Relaxed structures: F-43m ZnS(110) on Immm CsS(011)

3 cells of ZnS(110) on 2 of CsS(011), with [001] along [100]; the film is strained by +1.1% and −4.4% in the plane and +2.0% along its normal. The learned potential PET-MAD placed the film on the substrate, for up to three pairs of terminations. DFT then relaxed up to 6 Å on each side of the interface, with the rest of the substrate held and the rest of the film rigid, and the same atoms of each slab alone.

The interface (16 Cs, 46 S and 30 Zn atoms), relaxed in r2SCAN+rVV10:
92
Lattice="5.1318 0 0 0 11.5195 0 0 0 53.76" pbc="T T F"
Cs 5.128 2.55 6.764
Cs 2.562 8.31 6.764
S 2.559 0.301 7.267
S 5.125 6.061 7.267
S 2.559 1.634 8.913
S 5.125 7.394 8.913
Cs 2.559 5.11 9.415
Cs 5.125 10.87 9.415
Cs 2.566 1.47 12.411
Cs 0 7.229 12.411
S 2.566 4.945 12.93
S 0 10.705 12.93
S 0 0.525 14.554
S 2.566 6.285 14.554
Cs 0 4.001 15.074
Cs 2.566 9.761 15.074
Cs 0 0.376 18.066
Cs 2.566 6.135 18.066
S 0 3.851 18.585
S 2.566 9.611 18.585
S 0 5.191 20.209
S 2.566 10.951 20.209
Cs 2.566 2.907 20.729
Cs 0 8.667 20.729
Cs 2.688 10.743 23.728
Cs 4.982 4.926 23.789
S 0.154 8.461 24.17
S 2.372 2.669 24.31
S 0.151 9.722 25.868
S 2.363 3.936 26.006
Cs 2.731 7.476 26.2
Cs 4.925 1.649 26.4
S 2.524 1.503 29.238
S 2.561 5.431 29.258
S 2.554 9.205 29.299
Zn 1.517 3.484 29.642
Zn 1.491 11.104 29.808
Zn 1.488 7.312 29.872
Zn 3.689 1.544 31.245
S 5.028 3.448 31.292
Zn 3.701 5.355 31.263
Zn 3.703 9.214 31.292
S 4.985 7.287 31.416
S 4.992 11.139 31.378
S 2.458 1.54 33.25
Zn 1.134 3.446 33.274
S 2.455 5.354 33.258
Zn 1.172 7.281 33.323
S 2.447 9.214 33.273
Zn 1.159 11.14 33.307
Zn 3.707 1.53 35.216
S 4.998 3.45 35.215
Zn 3.707 5.37 35.216
S 4.998 7.289 35.215
Zn 3.707 9.209 35.216
S 4.998 11.129 35.215
S 2.432 1.53 37.152
Zn 1.141 3.45 37.153
S 2.432 5.37 37.152
Zn 1.141 7.289 37.153
S 2.432 9.209 37.152
Zn 1.141 11.129 37.153
Zn 3.707 1.53 39.089
S 4.998 3.45 39.089
Zn 3.707 5.37 39.089
S 4.998 7.289 39.089
Zn 3.707 9.209 39.089
S 4.998 11.129 39.089
S 2.432 1.53 41.025
Zn 1.141 3.45 41.026
S 2.432 5.37 41.025
Zn 1.141 7.289 41.026
S 2.432 9.209 41.025
Zn 1.141 11.129 41.026
Zn 3.718 1.537 42.934
Zn 3.718 5.377 42.934
Zn 3.718 9.216 42.934
S 5.016 3.456 42.981
S 5.016 7.296 42.981
S 5.016 11.136 42.981
S 2.427 1.541 44.866
S 2.427 5.381 44.866
S 2.427 9.22 44.866
Zn 1.127 3.461 44.979
Zn 1.127 7.3 44.979
Zn 1.127 11.14 44.979
Zn 4.08 1.543 46.416
Zn 4.08 5.383 46.416
Zn 4.08 9.223 46.416
S 5.102 3.462 46.972
S 5.102 7.302 46.972
S 5.102 11.142 46.972

The strained slab of F-43m ZnS(110) alone (30 S and 30 Zn atoms), relaxed in r2SCAN+rVV10:
60
Lattice="5.1318 0 0 0 11.5195 0 0 0 30.72" pbc="T T F"
S 2.517 1.523 6.508
S 2.517 5.363 6.507
S 2.518 9.204 6.506
Zn 1.496 3.444 7.063
Zn 1.496 7.285 7.064
Zn 1.496 11.124 7.062
Zn 3.673 1.521 8.503
Zn 3.673 5.361 8.503
Zn 3.674 9.201 8.502
S 4.974 3.441 8.617
S 4.973 7.281 8.617
S 4.974 11.121 8.616
S 2.431 1.518 10.503
Zn 1.135 3.438 10.547
S 2.432 5.357 10.504
Zn 1.134 7.277 10.547
S 2.432 9.197 10.503
Zn 1.135 11.117 10.547
Zn 3.687 1.511 12.458
S 4.978 3.43 12.457
Zn 3.687 5.35 12.458
S 4.978 7.27 12.457
Zn 3.687 9.19 12.458
S 4.978 11.11 12.457
S 2.412 1.511 14.394
Zn 1.121 3.43 14.394
S 2.412 5.35 14.394
Zn 1.121 7.27 14.394
S 2.412 9.19 14.394
Zn 1.121 11.11 14.394
Zn 3.687 1.511 16.331
S 4.978 3.43 16.33
Zn 3.687 5.35 16.331
S 4.978 7.27 16.33
Zn 3.687 9.19 16.331
S 4.978 11.11 16.33
S 2.412 1.511 18.267
Zn 1.121 3.43 18.268
S 2.412 5.35 18.267
Zn 1.121 7.27 18.268
S 2.412 9.19 18.267
Zn 1.121 11.11 18.268
Zn 3.698 1.518 20.176
S 4.996 3.437 20.223
Zn 3.698 5.357 20.176
S 4.996 7.277 20.223
Zn 3.698 9.197 20.176
S 4.996 11.117 20.223
S 2.406 1.522 22.108
S 2.406 5.362 22.108
S 2.406 9.201 22.108
Zn 1.106 3.441 22.221
Zn 1.106 7.281 22.221
Zn 1.106 11.121 22.221
Zn 4.06 1.524 23.657
Zn 4.06 5.364 23.657
Zn 4.06 9.204 23.657
S 5.082 3.443 24.214
S 5.082 7.283 24.214
S 5.082 11.123 24.214
